Relaxed structures: P-31m InSiTe3(0001) on P63/mmc MoTe2(0001)

1 cell of InSiTe3(0001) on 4 of MoTe2(0001), with [2-1-10] along [11-20]; the film is strained by +0.2% and +0.2% in the plane and +0.1% along its normal. The learned potential PET-MAD placed the film on the substrate, for up to three pairs of terminations. DFT then relaxed up to 6 Å on each side of the interface, with the rest of the substrate held and the rest of the film rigid, and the same atoms of each slab alone.

The strained slab of P-31m InSiTe3(0001) alone (8 In, 8 Si and 24 Te atoms), relaxed in r2SCAN+rVV10:
40
Lattice="7.0916 0 0 -3.5458 6.1415 0 0 0 38.4" pbc="T T F"
Te 0.226 1.301 6.521
Te 3.721 3.379 6.52
Te 0.175 5.366 6.52
Si 4.92 1.301 7.261
In 1.375 3.347 8.402
In -2.171 5.395 8.403
Si 4.921 1.299 9.57
Te 2.515 1.3 10.295
Te -0.969 3.383 10.295
Te 2.578 5.358 10.295
Te 0.23 1.304 13.636
Te 3.722 3.377 13.641
Te 0.184 5.365 13.638
Si 4.926 1.301 14.382
In 1.377 3.35 15.536
In -2.167 5.396 15.533
Si 4.925 1.302 16.694
Te 2.523 1.303 17.429
Te -0.966 3.38 17.431
Te 2.579 5.365 17.435
Te 0.23 1.304 20.852
Te 3.722 3.377 20.857
Te 0.184 5.365 20.854
Si 4.926 1.301 21.598
In -2.167 5.396 22.748
In 1.377 3.35 22.752
Si 4.925 1.302 23.91
Te 2.523 1.303 24.645
Te -0.966 3.38 24.647
Te 2.579 5.365 24.651
Te 0.23 1.304 28.068
Te 3.722 3.377 28.073
Te 0.184 5.365 28.07
Si 4.925 1.301 28.812
In 1.379 3.349 29.96
In -2.164 5.395 29.951
Si 4.923 1.294 31.111
Te 2.519 1.292 31.844
Te -0.968 3.375 31.842
Te 2.58 5.356 31.846
